Relaxed surfaces of Sc6In2O (P-3m1)

Miller indices refer to the conventional cell with roughly a = 6.3 Å, c = 5.1 Å. A slab's termination, or an adsorbate's site, needn't be the most stable one. Unless it was free, the lattice is the bulk crystal's, which may come from another functional.

A (20-21) slab (6 In, 3 O and 18 Sc atoms, net moment 9 μB), relaxed in RPBE:
27
Lattice="6.4389 0 0 3.2195 11.9371 0 0 0 20.2684" pbc="T T F"
Sc 6.439 0.162 7.423
Sc 4.874 6.251 7.525
Sc 8.004 6.251 7.525
In 3.219 0.431 7.576
O 6.439 4.681 7.623
Sc 1.57 3.079 7.831
Sc 4.869 3.079 7.831
In 3.219 8.931 7.894
Sc 6.439 9.126 7.879
Sc 6.439 4.879 9.935
In 3.219 4.973 9.939
Sc 4.843 10.951 9.913
Sc 8.034 10.951 9.913
O 6.439 9.332 10.134
Sc 3.219 1.849 10.334
In 6.439 1.755 10.33
Sc 4.843 7.713 10.356
Sc 8.034 7.713 10.356
Sc 1.649 3.648 12.437
Sc 4.79 3.648 12.437
Sc 6.439 9.538 12.389
In 3.219 9.734 12.375
O 3.219 2.047 12.645
Sc 1.654 0.476 12.744
Sc 4.785 0.476 12.744
In 6.439 6.296 12.692
Sc 3.219 6.566 12.845

A (20-21) slab with N added as an adsorbate (6 In, 1 N, 3 O and 18 Sc atoms, net moment 8.4 μB), relaxed in RPBE with the first 14 atoms held:
28
Lattice="6.4389 0 0 3.2195 11.9371 0 0 0 20.2684" pbc="T T F"
Sc 6.439 0.162 6.173
In 3.219 0.431 6.326
Sc 4.874 6.251 6.275
Sc 8.004 6.251 6.275
O 6.439 4.681 6.373
Sc 1.57 3.079 6.581
Sc 4.869 3.079 6.581
In 3.219 8.931 6.644
Sc 6.439 9.126 6.629
Sc 6.439 4.879 8.685
In 3.219 4.973 8.689
Sc 4.843 10.951 8.663
Sc 8.034 10.951 8.663
O 6.439 9.332 8.884
In 6.439 1.71 8.936
Sc 3.219 1.848 9.093
Sc 4.842 7.717 9.105
Sc 8.035 7.717 9.105
Sc 6.439 9.552 11.147
In 3.22 9.721 11.104
Sc 1.539 3.534 11.287
Sc 4.9 3.534 11.287
O 3.22 2.037 11.385
In 6.439 6.296 11.42
Sc 1.557 0.587 11.534
Sc 4.882 0.587 11.534
Sc 3.22 6.543 11.586
N 6.439 2.046 11.846

A (20-21) slab with N added as an adsorbate (6 In, 1 N, 3 O and 18 Sc atoms, net moment 7.5 μB), relaxed in RPBE with the first 14 atoms held:
28
Lattice="6.4389 0 0 3.2195 11.9371 0 0 0 20.2684" pbc="T T F"
Sc 6.439 0.162 6.173
In 3.219 0.431 6.326
Sc 4.874 6.251 6.275
Sc 8.004 6.251 6.275
O 6.439 4.681 6.373
Sc 1.57 3.079 6.581
Sc 4.869 3.079 6.581
In 3.219 8.931 6.644
Sc 6.439 9.126 6.629
Sc 6.439 4.879 8.685
In 3.219 4.973 8.689
Sc 4.843 10.951 8.663
Sc 8.034 10.951 8.663
O 6.439 9.332 8.884
Sc 3.22 1.836 9.092
In 6.439 1.755 9.113
Sc 4.854 7.731 9.123
Sc 8.024 7.732 9.124
In 3.219 9.68 11.017
Sc 1.653 3.671 11.18
Sc 4.788 3.67 11.181
O 3.22 2.103 11.348
Sc 6.438 9.577 11.317
In 6.439 6.273 11.45
Sc 3.219 6.547 11.597
Sc 1.739 0.421 11.651
Sc 4.7 0.42 11.651
N 6.438 11.256 12.368

A (20-21) slab with N added as an adsorbate (6 In, 1 N, 3 O and 18 Sc atoms, net moment 6.3 μB), relaxed in RPBE with the first 14 atoms held:
28
Lattice="6.4389 0 0 3.2195 11.9371 0 0 0 20.2684" pbc="T T F"
Sc 6.439 0.162 6.173
In 3.219 0.431 6.326
Sc 4.874 6.251 6.275
Sc 8.004 6.251 6.275
O 6.439 4.681 6.373
Sc 1.57 3.079 6.581
Sc 4.869 3.079 6.581
In 3.219 8.931 6.644
Sc 6.439 9.126 6.629
Sc 6.439 4.879 8.685
In 3.219 4.973 8.689
Sc 4.843 10.951 8.663
Sc 8.034 10.951 8.663
O 6.439 9.332 8.884
In 6.438 1.756 9.097
Sc 3.219 1.866 9.113
Sc 4.843 7.719 9.093
Sc 8.035 7.719 9.093
Sc 6.439 9.508 11.146
In 3.219 9.733 11.095
O 3.218 1.963 11.327
Sc 1.727 3.711 11.434
Sc 4.708 3.711 11.434
In 6.437 6.362 11.352
Sc 1.651 0.44 11.493
Sc 4.787 0.44 11.493
Sc 3.218 6.619 11.814
N 3.218 4.732 12.276

A (20-21) slab with N added as an adsorbate (6 In, 1 N, 3 O and 18 Sc atoms, net moment 8.7 μB), relaxed in RPBE with the first 14 atoms held:
28
Lattice="6.4389 0 0 3.2195 11.9371 0 0 0 20.2684" pbc="T T F"
Sc 6.439 0.162 6.173
In 3.219 0.431 6.326
Sc 4.874 6.251 6.275
Sc 8.004 6.251 6.275
O 6.439 4.681 6.373
Sc 1.57 3.079 6.581
Sc 4.869 3.079 6.581
In 3.219 8.931 6.644
Sc 6.439 9.126 6.629
Sc 6.439 4.879 8.685
In 3.219 4.973 8.689
Sc 4.843 10.951 8.663
Sc 8.034 10.951 8.663
O 6.439 9.332 8.884
Sc 3.219 1.807 9.125
In 6.439 1.784 9.098
Sc 4.85 7.728 9.119
Sc 8.028 7.728 9.119
N 6.439 11.732 10.101
Sc 6.44 9.706 11.087
In 3.22 9.772 11.133
Sc 1.655 3.698 11.202
Sc 4.783 3.698 11.201
In 6.439 6.335 11.446
Sc 1.708 0.514 11.466
Sc 4.733 0.514 11.465
O 3.219 2.205 11.49
Sc 3.219 6.599 11.606
